Relaxed structures from a DFT study of these cases:
- WCl5 adsorbed on a full inhibitor layer of bis(dimethylamino)dimethylsilane (bound by SiMe2(NMe2)2 + H* → SiC4H12N* + C2H7N; 2.1 per nm²) on amorphous SiO2 with 4.1 OH per nm²
- the reaction O-H* + WCl5 → O-WCl4* + HCl at a full inhibitor layer of bis(dimethylamino)dimethylsilane (bound by SiMe2(NMe2)2 + H* → SiC4H12N* + C2H7N; 2.1 per nm²) on amorphous SiO2 with 4.1 OH per nm²
- the reaction O-[C4H12NSi]* + WCl5 → O-WCl4* + [C4H12NSi]Cl at a full inhibitor layer of bis(dimethylamino)dimethylsilane (bound by SiMe2(NMe2)2 + H* → SiC4H12N* + C2H7N; 2.1 per nm²) on amorphous SiO2 with 4.1 OH per nm²
- WCl5 adsorbed on a full inhibitor layer of bis(dimethylamino)dimethylsilane (bound by SiMe2(NMe2)2 + H* → SiC4H12N* + C2H7N; 2.1 per nm²), less one molecule per cell, on amorphous SiO2 with 4.1 OH per nm²
- the reaction O-H* + WCl5 → O-WCl4* + HCl at a full inhibitor layer of bis(dimethylamino)dimethylsilane (bound by SiMe2(NMe2)2 + H* → SiC4H12N* + C2H7N; 2.1 per nm²), less one molecule per cell, on amorphous SiO2 with 4.1 OH per nm²
- the reaction O-[C4H12NSi]* + WCl5 → O-WCl4* + [C4H12NSi]Cl at a full inhibitor layer of bis(dimethylamino)dimethylsilane (bound by SiMe2(NMe2)2 + H* → SiC4H12N* + C2H7N; 2.1 per nm²), less one molecule per cell, on amorphous SiO2 with 4.1 OH per nm²

They can include metastable forms and reference structures, such as a clean host or a free molecule. Learned potentials proposed many of the starting structures, and made any amorphous part.

A slab (C12Cl5H45N3O60Si32W, net moment 1 μB), relaxed in r2SCAN+rVV10 with the first 34 atoms held:
158
Lattice="12.0481 0 0 -0.1842 12.0409 0 0 0 30" pbc="T T F"
H 6.495 8.504 6
H 1.397 2.37 6.221
H 5.891 4.253 6.189
H 11.44 11.547 6.236
O 0.269 11.591 6.618
O 0.771 2.226 6.933
O 8.161 3.645 7.092
H 10.633 4.226 7.212
Si 6.606 3.958 7.436
Si 6.571 8.685 7.449
Si 0.771 0.764 7.654
O 7.192 10.182 7.744
H 2.94 4.14 7.884
Si 9.444 3.98 8.027
O 5.941 2.668 8.148
O 7.549 7.546 8.092
O 5.076 8.57 8.086
O 2.237 0.405 8.21
O 6.488 5.182 8.481
O 9.145 0.083 8.704
O 11.695 0.874 8.784
O 9.067 5.368 8.81
O 3.884 10.753 8.875
O 9.703 2.679 8.951
Si 7.654 6.183 8.968
Si 7.948 10.878 9.001
Si 3.326 0.06 9.346
Si 10.2 1.178 9.301
Si 4.285 9.267 9.312
O 8.806 9.659 9.647
O 2.968 8.441 9.835
O 6.863 11.426 10.101
O 5.329 9.28 10.562
O 2.308 11.819 10.685
Si 3.007 4.294 9.335
O 3.002 5.891 9.473
O 4.472 1.164 9.661
Si 5.365 2.516 9.667
O 4.378 3.745 9.989
O 1.798 3.599 10.166
O 7.302 6.467 10.513
Si 2.849 7.024 10.581
O 6.537 2.631 10.795
O 10.356 1.103 10.903
Si 9.191 9.472 11.213
O 1.417 6.797 11.31
O 10.68 10.004 11.448
O 11.738 3.264 11.596
O 4.139 7.036 11.58
Si 1.305 3.312 11.687
O 9.009 7.962 11.737
Si 7.102 11.493 11.707
O 9.05 3.163 11.812
Si 4.982 8.399 11.916
O 7.977 0.858 12.009
Si 10.461 2.343 11.954
Si 7.609 2.427 12
Si 7.672 7.068 11.958
Si 2.008 0.295 12.133
O 8.158 10.344 12.107
O 1.986 1.928 12.229
O 0.312 11.841 12.323
O 6.412 7.948 12.525
O 1.711 4.574 12.661
Si 11.446 10.593 12.74
O 5.863 11.359 12.742
Si 1.172 6.114 12.767
O 4.003 9.257 12.868
O 7.985 5.906 13.014
O 0.338 9.366 13.215
O 2.739 11.61 13.26
O 10.753 1.769 13.429
O 11.704 6.121 13.354
O 7.055 2.72 13.496
H 4.821 5.934 13.647
O 1.93 7.161 13.772
O 10.367 11.172 13.819
Si 3.367 10.28 13.954
H 5.138 4.258 14.08
Si 1.145 8.503 14.321
H 7.89 10.214 14.34
Si 5.936 11.308 14.398
Si 10.28 0.624 14.461
C 4.76 5.211 14.46
Si 8.518 5.746 14.539
O 8.712 0.904 14.731
O 9.237 4.314 14.731
H 3.7 5.088 14.693
Si 7.384 1.832 14.848
O 9.668 6.874 14.825
Si 11.249 6.565 14.873
O 2.294 9.483 14.879
O 7.11 10.32 14.896
O 4.542 10.723 14.949
O 6.179 0.765 14.995
O 0.005 7.928 15.319
H 8.818 3.765 15.422
O 7.321 5.978 15.578
O 11.09 0.711 15.842
O 11.633 5.434 15.945
Si 5.726 5.787 15.928
H 1.629 0.822 16.003
H 5.568 8.211 15.951
O 7.534 2.783 16.133
H 10.262 9.543 16.174
H 4.172 3.318 16.262
H 2.367 6.166 16.439
H 6.805 3.451 16.45
H 2.657 11.651 16.455
H 1.672 3.253 16.588
C 5.193 7.424 16.612
H 4.112 7.536 16.689
C 1.934 0.125 16.784
H 8.942 10.568 16.755
H 0.014 2.777 16.903
C 9.963 10.235 16.963
N 0.698 11.194 17.034
N 5.744 4.455 17.089
Si 11.099 11.698 17.114
C 4.567 3.592 17.24
C 0.844 3.369 17.293
Si 0.401 5.153 17.344
C 1.833 6.321 17.382
H 1.524 7.366 17.408
H 9.645 4.647 17.52
H 10.004 6.778 17.488
H 5.624 7.606 17.6
H 2.014 9.65 17.563
H 2.2 0.705 17.682
H 4.856 2.67 17.754
H 3.775 4.069 17.828
H 9.925 9.682 17.906
C 1.134 10.168 17.963
H 0.345 9.43 18.112
H 2.519 6.139 18.206
H 11.405 7.573 18.226
H 1.166 2.966 18.252
H 7.174 5.453 18.272
C 6.334 4.769 18.397
C 10.629 6.83 18.383
C 10.11 4.511 18.5
H 9.844 1.012 18.604
H 10.469 3.491 18.584
C 10.851 0.589 18.663
N 11.233 5.488 18.661
H 11.551 1.402 18.858
H 6.705 3.853 18.868
H 1.41 10.571 18.95
H 5.603 5.229 19.071
H 10.009 7.136 19.224
H 9.367 4.691 19.277
H 10.694 11.966 19.531
Cl 2.177 4.578 20.285
Cl 0.807 7.523 20.412
W 0.077 5.423 20.931
Cl 11.393 3.267 20.987
Cl 10.02 6.161 21.575
Cl 0.784 5.503 23.083

A slab (C12Cl5H45N3O60Si32W, net moment 1 μB), relaxed in r2SCAN+rVV10 with the first 34 atoms held:
158
Lattice="12.0481 0 0 -0.1842 12.0409 0 0 0 30" pbc="T T F"
H 6.495 8.504 6
H 1.397 2.37 6.221
H 5.891 4.253 6.189
H 11.44 11.547 6.236
O 0.269 11.591 6.618
O 0.771 2.226 6.933
O 8.161 3.645 7.092
H 10.633 4.226 7.212
Si 6.606 3.958 7.436
Si 6.571 8.685 7.449
Si 0.771 0.764 7.654
O 7.192 10.182 7.744
H 2.94 4.14 7.884
Si 9.444 3.98 8.027
O 5.941 2.668 8.148
O 7.549 7.546 8.092
O 5.076 8.57 8.086
O 2.237 0.405 8.21
O 6.488 5.182 8.481
O 9.145 0.083 8.704
O 11.695 0.874 8.784
O 9.067 5.368 8.81
O 3.884 10.753 8.875
O 9.703 2.679 8.951
Si 7.654 6.183 8.968
Si 7.948 10.878 9.001
Si 3.326 0.06 9.346
Si 10.2 1.178 9.301
Si 4.285 9.267 9.312
O 8.806 9.659 9.647
O 2.968 8.441 9.835
O 6.863 11.426 10.101
O 5.329 9.28 10.562
O 2.308 11.819 10.685
Si 3.008 4.295 9.334
O 3.009 5.891 9.472
O 4.473 1.163 9.662
Si 5.366 2.515 9.667
O 4.377 3.742 9.991
O 1.796 3.603 10.164
O 7.303 6.467 10.514
Si 2.85 7.024 10.58
O 6.539 2.633 10.794
O 10.357 1.1 10.902
Si 9.188 9.473 11.214
O 1.415 6.792 11.304
O 10.675 10.011 11.447
O 11.74 3.26 11.598
O 4.136 7.041 11.583
Si 1.306 3.312 11.685
O 9.009 7.964 11.738
Si 7.099 11.494 11.707
O 9.054 3.161 11.812
Si 4.982 8.402 11.919
O 7.977 0.858 12.005
Si 10.464 2.337 11.957
Si 7.613 2.427 11.997
Si 7.673 7.067 11.959
Si 2.009 0.299 12.131
O 8.154 10.344 12.11
O 1.993 1.93 12.224
O 0.312 11.848 12.315
O 6.412 7.949 12.525
O 1.713 4.572 12.659
Si 11.451 10.597 12.733
O 5.862 11.364 12.745
Si 1.174 6.11 12.762
O 4.007 9.262 12.876
O 7.988 5.906 13.015
O 0.357 9.368 13.185
O 2.735 11.615 13.262
O 10.755 1.759 13.43
O 11.71 6.123 13.355
O 7.062 2.719 13.494
H 4.848 5.939 13.618
O 1.942 7.16 13.759
O 10.394 11.167 13.836
H 5.191 4.261 14.019
Si 3.367 10.288 13.957
Si 1.155 8.5 14.294
H 7.865 10.193 14.317
C 4.79 5.198 14.414
Si 5.932 11.313 14.403
Si 10.287 0.62 14.473
Si 8.528 5.741 14.537
H 3.729 5.049 14.628
O 8.713 0.89 14.725
O 9.26 4.314 14.716
Si 7.394 1.829 14.844
O 9.668 6.88 14.823
Si 11.25 6.578 14.871
O 2.282 9.493 14.875
O 7.104 10.317 14.894
O 6.183 0.77 14.999
O 4.533 10.739 14.956
O 0.011 7.946 15.297
H 8.864 3.77 15.423
O 7.331 5.952 15.581
O 11.082 0.732 15.859
Si 5.728 5.762 15.904
H 5.592 8.187 15.932
O 11.636 5.466 15.958
O 7.553 2.78 16.128
H 4.189 3.278 16.171
H 1.169 11.548 16.169
H 6.82 3.446 16.436
H 2.449 5.946 16.373
H 10.723 9.716 16.401
C 5.196 7.401 16.582
H 4.115 7.523 16.637
H 9.087 10.361 16.582
H 11.854 2.873 16.834
H 1.546 3.057 16.95
C 10.08 10.324 17.04
N 5.724 4.424 17.056
C 4.574 3.519 17.162
C 1.447 11.667 17.218
H 2.412 0.398 17.267
C 1.937 6.2 17.306
H 1.716 7.268 17.27
Si 10.77 12.026 17.348
C 0.6 3.341 17.419
Si 0.399 5.171 17.358
H 10.337 7.215 17.496
H 4.892 2.583 17.633
H 9.57 5.22 17.584
H 5.607 7.577 17.58
H 1.897 10.723 17.556
H 3.767 3.942 17.769
H 8.888 1.193 17.869
N 0.48 0.001 18.009
H 9.976 9.808 17.998
H 2.615 6.015 18.136
H 7.099 5.439 18.288
H 11.817 7.786 18.288
C 9.783 0.925 18.438
H 0.599 2.923 18.424
C 6.282 4.722 18.381
C 10.938 7.159 18.406
C 10.045 4.966 18.535
H 10.236 3.898 18.558
N 11.32 5.737 18.676
H 10.223 1.844 18.826
H 6.678 3.809 18.835
H 5.524 5.139 19.055
H 10.342 7.537 19.235
H 9.464 0.325 19.293
C 0.793 0.236 19.401
H 9.374 5.226 19.353
H 1.526 1.049 19.509
H 1.037 11.385 19.877
H 11.95 0.518 19.959
Cl 2.156 4.428 20.206
Cl 1.199 7.511 20.428
Cl 11.224 3.472 20.94
W 0.195 5.52 20.913
Cl 10.274 6.526 21.611
Cl 0.93 5.428 23.057

A slab (C12Cl5H45N3O60Si32W, net moment 1 μB), relaxed in r2SCAN+rVV10 with the first 34 atoms held:
158
Lattice="12.0481 0 0 -0.1842 12.0409 0 0 0 30" pbc="T T F"
H 6.495 8.504 6
H 1.397 2.37 6.221
H 5.891 4.253 6.189
H 11.44 11.547 6.235
O 0.269 11.591 6.618
O 0.771 2.226 6.933
O 8.161 3.645 7.092
H 10.633 4.226 7.212
Si 6.606 3.958 7.436
Si 6.571 8.685 7.449
Si 0.771 0.764 7.654
O 7.192 10.182 7.744
H 2.94 4.14 7.884
Si 9.444 3.98 8.027
O 5.941 2.668 8.148
O 7.549 7.546 8.092
O 5.076 8.57 8.086
O 2.237 0.405 8.21
O 6.488 5.182 8.481
O 9.145 0.083 8.704
O 11.695 0.874 8.784
O 9.067 5.368 8.81
O 3.884 10.753 8.875
O 9.703 2.679 8.951
Si 7.654 6.183 8.968
Si 7.948 10.878 9.001
Si 3.326 0.06 9.346
Si 10.2 1.178 9.301
Si 4.285 9.267 9.312
O 8.806 9.659 9.647
O 2.968 8.441 9.835
O 6.863 11.426 10.101
O 5.329 9.28 10.562
O 2.308 11.819 10.685
Si 3.008 4.306 9.332
O 2.996 5.899 9.483
O 4.473 1.166 9.662
Si 5.363 2.521 9.67
O 4.378 3.75 9.987
O 1.794 3.608 10.152
O 7.34 6.441 10.529
Si 2.834 7.031 10.596
O 6.534 2.645 10.81
O 10.317 1.085 10.908
Si 9.192 9.482 11.216
O 1.39 6.796 11.31
O 11.731 3.249 11.549
O 10.668 10.045 11.452
O 4.124 7.037 11.596
Si 1.302 3.321 11.67
Si 7.086 11.493 11.703
O 9.049 3.166 11.847
O 9.018 7.973 11.754
Si 10.463 2.332 11.935
Si 4.967 8.407 11.917
Si 7.585 2.448 12.034
Si 7.678 7.074 11.971
Si 2.005 0.314 12.127
O 7.917 0.871 12.074
O 8.166 10.367 12.105
O 1.997 1.948 12.211
O 0.29 11.907 12.301
O 6.422 7.977 12.482
O 1.671 4.58 12.653
Si 11.432 10.658 12.736
O 5.825 11.298 12.687
Si 1.124 6.116 12.773
O 3.956 9.29 12.811
O 7.97 5.938 13.076
O 0.339 9.44 13.195
O 2.719 11.626 13.256
O 10.75 1.855 13.449
O 11.66 6.087 13.391
O 7.076 2.811 13.537
O 1.873 7.18 13.758
O 10.357 11.257 13.817
Si 3.348 10.288 13.935
H 9.7 3.919 14.131
H 4.703 6.964 14.243
H 7.893 10.227 14.217
Si 1.116 8.539 14.294
Si 5.931 11.284 14.342
Si 10.308 0.694 14.508
Si 8.444 5.763 14.621
O 6.174 0.764 14.845
O 8.757 1.061 14.792
Si 7.351 1.855 14.849
O 9.12 4.259 14.823
O 7.15 10.342 14.819
Si 11.244 6.583 14.921
O 9.643 6.824 14.914
H 5.699 8.32 14.85
O 2.281 9.489 14.858
O 4.543 10.716 14.918
C 5.035 7.506 15.131
O -0.062 7.998 15.258
H 1.592 1.473 15.521
H 4.15 7.938 15.604
H 3.115 0.592 15.735
O 7.273 5.874 15.674
O 11.176 0.789 15.84
H 3.763 5.138 16.021
O 11.711 5.516 16.019
H 10.652 9.807 16.116
C 2.186 0.89 16.229
H 5.12 4.027 16.172
O 7.191 2.664 16.259
H 9.499 3.704 16.262
Si 5.833 6.374 16.346
C 4.678 4.936 16.583
H 2.292 6.963 16.653
N 1.265 11.756 16.676
H 7.804 8.261 16.831
H 2.057 3.871 16.896
H 2.467 1.546 17.065
C 10.778 10.255 17.1
H 2.987 10.633 17.136
Si 11.635 11.899 17.061
Cl 9.77 3.143 17.463
Si 0.418 5.55 17.521
C 1.636 6.961 17.527
H 9.789 10.389 17.545
Cl 7.787 0.055 17.638
H 0.62 3.101 17.55
H 4.408 4.72 17.615
H 1.135 7.928 17.576
H 6.607 9.312 17.604
C 2.071 10.986 17.617
C 1.304 3.938 17.683
H 10.415 7.382 17.714
C 7.142 8.356 17.694
H 11.32 9.539 17.721
N 6.233 7.226 17.782
H 1.523 10.11 17.97
W 7.331 2.314 18.101
H 2.269 6.871 18.414
H 2.366 11.582 18.495
Cl 5.184 1.767 18.558
H 1.822 3.821 18.636
H 9.259 6.338 18.55
C 10.264 6.776 18.611
H 7.768 8.411 18.593
C 11.563 0.64 18.726
N 11.277 5.745 18.725
H 12.02 1.622 18.845
Cl 7 4.476 18.807
C 5.372 7.3 18.941
H 4.758 8.214 18.938
H 10.506 0.713 18.982
H 4.706 6.439 18.987
H 10.283 7.458 19.472
H 11.841 12.019 19.467
H 11.836 4.109 19.915
C 11.124 4.933 19.912
H 5.97 7.305 19.861
H 10.115 4.505 19.969
Cl 8.378 1.935 20.115
H 11.284 5.524 20.824

A slab (C12Cl4H44N3O60Si32W, net moment 1 μB), relaxed in r2SCAN+rVV10 with the first 34 atoms held:
156
Lattice="12.0481 0 0 -0.1842 12.0409 0 0 0 30" pbc="T T F"
H 6.495 8.504 6
H 1.397 2.37 6.221
H 5.891 4.253 6.189
H 11.44 11.547 6.235
O 0.269 11.591 6.618
O 0.771 2.226 6.933
O 8.161 3.645 7.092
H 10.633 4.226 7.212
Si 6.606 3.958 7.436
Si 6.571 8.685 7.449
Si 0.771 0.764 7.654
O 7.192 10.182 7.744
H 2.94 4.14 7.884
Si 9.444 3.98 8.027
O 5.941 2.668 8.148
O 7.549 7.546 8.092
O 5.076 8.57 8.086
O 2.237 0.405 8.21
O 6.488 5.182 8.481
O 9.145 0.083 8.704
O 11.695 0.874 8.784
O 9.067 5.368 8.81
O 3.884 10.753 8.875
O 9.703 2.679 8.951
Si 7.654 6.183 8.968
Si 7.948 10.878 9.001
Si 3.326 0.06 9.346
Si 10.2 1.178 9.301
Si 4.285 9.267 9.312
O 8.806 9.659 9.647
O 2.968 8.441 9.835
O 6.863 11.426 10.101
O 5.329 9.28 10.562
O 2.308 11.819 10.685
Si 3.012 4.305 9.334
O 3.003 5.898 9.481
O 4.475 1.164 9.663
Si 5.362 2.518 9.663
O 4.383 3.749 9.989
O 1.803 3.603 10.156
O 7.331 6.453 10.525
Si 2.837 7.029 10.595
O 6.556 2.638 10.778
O 10.322 1.076 10.906
Si 9.19 9.482 11.22
O 1.394 6.791 11.306
O 10.657 10.059 11.476
O 11.748 3.229 11.557
O 4.126 7.036 11.595
Si 1.317 3.316 11.677
O 9.016 7.972 11.749
Si 7.088 11.489 11.703
O 9.07 3.156 11.85
Si 10.485 2.31 11.943
Si 4.971 8.403 11.917
Si 7.602 2.44 11.996
Si 7.674 7.077 11.973
Si 2.008 0.308 12.13
O 7.933 0.865 12.066
O 8.155 10.357 12.111
O 2.014 1.942 12.217
O 0.29 11.91 12.312
O 6.42 7.982 12.495
O 1.682 4.58 12.654
O 5.833 11.319 12.701
Si 1.128 6.115 12.77
O 3.977 9.28 12.833
Si 11.43 10.664 12.761
O 7.951 5.942 13.067
O 0.344 9.446 13.202
O 2.723 11.61 13.252
O 11.663 6.094 13.373
O 10.753 1.823 13.45
O 7.054 2.804 13.485
H 9.465 3.909 13.803
O 1.877 7.179 13.755
Si 3.352 10.279 13.944
O 10.369 11.26 13.861
Si 1.113 8.533 14.299
H 7.886 10.221 14.258
Si 5.929 11.302 14.354
Si 10.309 0.706 14.542
H 4.655 6.996 14.48
Si 8.475 5.695 14.595
O 9.153 4.216 14.661
O 8.748 1.064 14.832
Si 7.357 1.88 14.795
O 6.189 0.78 14.877
Si 11.236 6.566 14.908
O 9.638 6.8 14.91
O 2.288 9.475 14.863
O 7.155 10.384 14.864
O 4.542 10.732 14.925
H 5.777 8.29 14.961
C 5.101 7.52 15.329
O -0.074 7.991 15.25
H 1.576 1.387 15.495
H 3.084 0.485 15.726
O 7.313 5.795 15.668
O 11.141 0.81 15.898
H 4.294 8.019 15.873
H 4.714 4.311 15.977
O 11.727 5.514 16.004
C 2.157 0.802 16.21
O 7.158 2.748 16.183
H 10.666 9.778 16.18
Si 5.977 6.352 16.464
H 2.312 6.978 16.63
H 2.04 3.812 16.677
N 1.216 11.683 16.664
C 4.82 4.959 16.852
H 8.026 8.188 16.868
H 2.446 1.46 17.041
H 3.833 5.368 17.072
C 10.679 10.289 17.142
H 2.91 10.52 17.128
Si 11.606 11.898 17.098
H 0.619 3.066 17.394
H 9.644 10.481 17.439
C 1.347 3.868 17.52
Si 0.472 5.491 17.466
C 1.664 6.926 17.509
H 1.124 7.872 17.58
C 2.008 10.905 17.61
H 5.099 4.334 17.698
H 10.305 7.138 17.709
H 6.839 9.218 17.687
C 7.402 8.275 17.761
Cl 9.544 3.12 17.91
N 6.533 7.118 17.896
H 11.1 9.598 17.878
W 7.362 2.395 17.957
H 1.438 10.05 17.979
Cl 5.181 1.614 18.218
H 1.927 3.685 18.426
H 2.305 6.846 18.393
Cl 8.039 0.323 18.515
H 2.326 11.507 18.477
H 8.071 8.352 18.626
N 11.36 5.619 18.715
C 10.298 6.599 18.66
C 11.675 0.651 18.776
H 0.155 1.602 18.838
H 9.312 6.121 18.754
H 10.652 0.807 19.115
C 5.726 7.172 19.098
H 5.085 8.068 19.133
H 5.086 6.292 19.173
H 10.39 7.345 19.463
H -0.074 12.007 19.482
Cl 6.998 3.865 19.637
H 0.136 4.143 19.955
C 11.421 4.921 19.977
H 6.368 7.194 19.987
H 10.46 4.438 20.2
H 11.651 5.603 20.808

A slab (C12Cl5H45N3O60Si32W, net moment 1 μB), relaxed in r2SCAN+rVV10 with the first 34 atoms held:
158
Lattice="12.0481 0 0 -0.1842 12.0409 0 0 0 30" pbc="T T F"
H 6.495 8.504 6
H 1.397 2.37 6.221
H 5.891 4.253 6.189
H 11.44 11.547 6.235
O 0.269 11.591 6.618
O 0.771 2.226 6.933
O 8.161 3.645 7.092
H 10.633 4.226 7.212
Si 6.606 3.958 7.436
Si 6.571 8.685 7.449
Si 0.771 0.764 7.654
O 7.192 10.182 7.744
H 2.94 4.14 7.884
Si 9.444 3.98 8.027
O 5.941 2.668 8.148
O 7.549 7.546 8.092
O 5.076 8.57 8.086
O 2.237 0.405 8.21
O 6.488 5.182 8.481
O 9.145 0.083 8.704
O 11.695 0.874 8.784
O 9.067 5.368 8.81
O 3.884 10.753 8.875
O 9.703 2.679 8.951
Si 7.654 6.183 8.968
Si 7.948 10.878 9.001
Si 3.326 0.06 9.346
Si 10.2 1.178 9.301
Si 4.285 9.267 9.312
O 8.806 9.659 9.647
O 2.968 8.441 9.835
O 6.863 11.426 10.101
O 5.329 9.28 10.562
O 2.308 11.819 10.685
Si 3.009 4.302 9.337
O 2.989 5.896 9.48
O 4.475 1.166 9.666
Si 5.366 2.52 9.661
O 4.382 3.748 9.991
O 1.802 3.604 10.17
O 7.339 6.458 10.529
Si 2.833 7.027 10.595
O 6.591 2.655 10.732
O 10.349 1.088 10.91
Si 9.186 9.497 11.223
O 1.404 6.787 11.334
O 10.645 10.087 11.495
O 11.775 3.225 11.622
O 4.135 7.032 11.582
Si 1.346 3.319 11.702
Si 7.078 11.506 11.694
O 9.018 7.989 11.752
O 9.101 3.141 11.903
Si 4.977 8.395 11.914
O 7.946 0.873 12.012
Si 10.516 2.291 11.987
Si 7.606 2.445 11.977
Si 7.684 7.083 11.977
Si 2.018 0.307 12.131
O 8.136 10.362 12.109
O 2.045 1.939 12.224
O 0.304 11.909 12.337
O 6.415 7.964 12.515
O 1.738 4.581 12.671
O 5.802 11.357 12.665
Si 1.176 6.114 12.811
Si 11.432 10.668 12.782
O 3.996 9.249 12.866
O 7.991 5.968 13.081
O 0.344 9.441 13.205
O 2.742 11.607 13.248
O 6.984 2.833 13.413
O 10.805 1.775 13.495
O 11.739 6.059 13.473
H 9.355 3.873 13.697
O 1.928 7.213 13.761
H 4.79 5.969 13.92
Si 3.377 10.282 13.947
O 10.384 11.256 13.903
H 7.837 10.185 14.083
Si 1.133 8.546 14.306
Si 5.937 11.34 14.319
Si 10.183 0.686 14.53
O 9.24 4.216 14.592
H 4.994 4.354 14.583
Si 8.551 5.692 14.587
O 8.646 1.12 14.65
Si 7.266 1.967 14.791
C 4.706 5.376 14.834
O 7.19 10.431 14.754
O 6.151 0.807 14.851
H 1.086 1.694 14.936
O 2.283 9.524 14.872
O 4.568 10.736 14.92
H 3.586 1.116 14.974
Si 11.304 6.569 14.998
O 9.703 6.776 14.963
H 3.652 5.377 15.118
O -0.022 8.011 15.286
H 6.029 8.378 15.282
H 1.63 3.312 15.402
H 3.977 2.733 15.574
O 7.399 5.711 15.69
C 1.327 2.334 15.798
C 3.661 1.73 15.875
O 10.711 0.708 16.079
O 7.029 2.844 16.104
O 11.834 5.573 16.144
Si 5.824 6.081 16.14
H 7.465 3.699 16.201
C 5.737 7.923 16.229
H 0.423 2.48 16.384
H 4.456 1.316 16.498
H 4.718 8.245 16.462
N 2.401 1.784 16.599
H 2.55 6.657 16.582
H 6.402 8.336 16.991
H 1.509 10.592 17.014
H 3.895 4.177 17.157
H 3.263 10.72 17.205
H 1.779 8.054 17.34
Cl 10.678 10.129 17.38
Cl 7.79 11.728 17.431
C 1.985 6.989 17.457
Si 0.427 5.98 17.64
N 5.542 5.375 17.665
H 9.672 5.803 17.67
C 2.301 10.966 17.661
W 10.113 0.25 17.812
Si 2.34 0.744 17.944
C 4.634 4.29 17.949
H 1.59 3.813 18.034
H 5.159 3.332 18.062
Cl 9.533 2.489 18.186
H 2.644 6.86 18.32
N 11.281 6.917 18.443
H 9.228 7.328 18.449
C 0.806 4.399 18.518
H 7.084 6.505 18.536
C 9.905 6.466 18.505
H 11.96 3.78 18.599
H 2.232 10.441 18.618
Cl 0.401 1.033 18.776
C 6.448 5.65 18.765
H 4.087 4.489 18.881
H 4.497 1.22 19.028
H 7.102 4.792 18.978
C 3.448 1.277 19.33
H 9.683 5.921 19.436
H 1.142 4.632 19.534
H 0.601 8.129 19.48
H 3.239 2.301 19.638
C 11.641 7.726 19.593
H 5.89 5.881 19.68
H 10.956 8.576 19.687
Cl 9.761 11.813 20.054
H 3.315 0.616 20.189
H 11.599 7.156 20.534

A slab (C8Cl4H33N2O60Si31W, net moment 1 μB), relaxed in r2SCAN+rVV10 with the first 34 atoms held:
139
Lattice="12.0481 0 0 -0.1842 12.0409 0 0 0 30" pbc="T T F"
H 6.495 8.504 6
H 1.397 2.37 6.221
H 5.891 4.253 6.189
H 11.44 11.547 6.235
O 0.269 11.591 6.618
O 0.771 2.226 6.933
O 8.161 3.645 7.092
H 10.633 4.226 7.212
Si 6.606 3.958 7.436
Si 6.571 8.685 7.449
Si 0.771 0.764 7.654
O 7.192 10.182 7.744
H 2.94 4.14 7.884
Si 9.444 3.98 8.027
O 5.941 2.668 8.148
O 7.549 7.546 8.092
O 5.076 8.57 8.086
O 2.237 0.405 8.21
O 6.488 5.182 8.481
O 9.145 0.083 8.704
O 11.695 0.874 8.784
O 9.067 5.368 8.81
O 3.884 10.753 8.875
O 9.703 2.679 8.951
Si 7.654 6.183 8.968
Si 7.948 10.878 9.001
Si 3.326 0.06 9.346
Si 10.2 1.178 9.301
Si 4.285 9.267 9.312
O 8.806 9.659 9.647
O 2.968 8.441 9.835
O 6.863 11.426 10.101
O 5.329 9.28 10.562
O 2.308 11.819 10.685
Si 3.023 4.301 9.335
O 3.035 5.896 9.469
O 4.476 1.161 9.662
Si 5.369 2.511 9.665
O 4.39 3.741 9.994
O 1.812 3.612 10.166
O 7.315 6.461 10.521
Si 2.856 7.024 10.582
O 6.566 2.623 10.773
O 10.339 1.074 10.902
Si 9.187 9.474 11.216
O 1.414 6.792 11.281
O 10.666 10.024 11.467
O 11.744 3.239 11.556
O 4.137 7.04 11.591
Si 1.314 3.32 11.684
O 9.008 7.966 11.742
Si 7.086 11.488 11.707
Si 10.496 2.306 11.936
O 9.075 3.142 11.871
Si 4.969 8.41 11.924
O 7.974 0.85 12.029
Si 7.6 2.413 12.003
Si 7.663 7.083 11.967
Si 2.008 0.297 12.136
O 8.146 10.341 12.108
O 1.988 1.932 12.22
O 0.301 11.858 12.317
O 6.411 7.978 12.518
O 1.662 4.587 12.66
Si 1.133 6.134 12.745
O 5.841 11.362 12.725
Si 11.444 10.609 12.754
O 3.994 9.271 12.871
O 7.95 5.953 13.059
O 0.327 9.394 13.243
O 11.647 6.202 13.276
O 2.72 11.608 13.267
O 10.793 1.769 13.428
O 7.045 2.77 13.477
H 9.304 3.885 13.58
O 1.906 7.168 13.748
H 4.91 5.522 13.777
O 10.364 11.202 13.844
Si 3.361 10.285 13.973
H 7.798 10.122 14.183
Si 1.134 8.497 14.335
Si 10.226 0.648 14.436
Si 5.936 11.337 14.389
O 9.287 4.219 14.487
Si 8.538 5.663 14.549
O 8.714 1.036 14.748
H 4.857 4.009 14.677
C 4.697 5.086 14.757
Si 7.339 1.916 14.865
Si 11.269 6.533 14.861
O 9.669 6.767 14.944
O 2.288 9.476 14.884
O 7.177 10.418 14.855
O 4.546 10.747 14.944
O 6.185 0.795 14.96
H 3.638 5.26 14.962
H 5.842 8.152 15.12
O -0.015 7.919 15.314
O 7.378 5.611 15.649
O 11.819 5.343 15.756
O 11.045 0.709 15.866
H 2.053 3.497 15.921
H 7.486 3.753 16.141
Si 5.761 5.883 16.053
C 5.555 7.72 16.081
H 0.587 2.579 16.199
O 7.25 2.816 16.178
H 4.515 7.993 16.277
C 1.291 3.266 16.672
H 6.174 8.211 16.835
H 4.299 3.572 16.917
H 10.194 3.325 16.957
H 2.453 6.219 17.107
Cl 1.276 11.629 17.139
Si 0.436 4.828 17.189
H 1.775 2.743 17.497
W 11.061 11.982 17.513
H 9.196 4.609 17.648
N 5.479 5.181 17.579
C 4.776 3.937 17.825
C 1.631 6.103 17.82
Cl 10.809 9.774 17.828
C 10.009 3.899 17.869
H 1.161 7.081 17.949
Cl 8.997 0.216 17.99
H 5.456 3.154 18.18
N 11.21 4.589 18.304
H 6.698 6.601 18.541
H 9.645 3.207 18.636
H 3.995 4.08 18.582
C 6.157 5.68 18.761
H 2.078 5.812 18.773
H 6.882 4.948 19.144
Cl 11.766 1.162 19.325
H 10.208 6.11 19.389
C 11 5.355 19.514
H 5.442 5.893 19.565
H 11.912 5.87 19.813
H 10.698 4.698 20.339
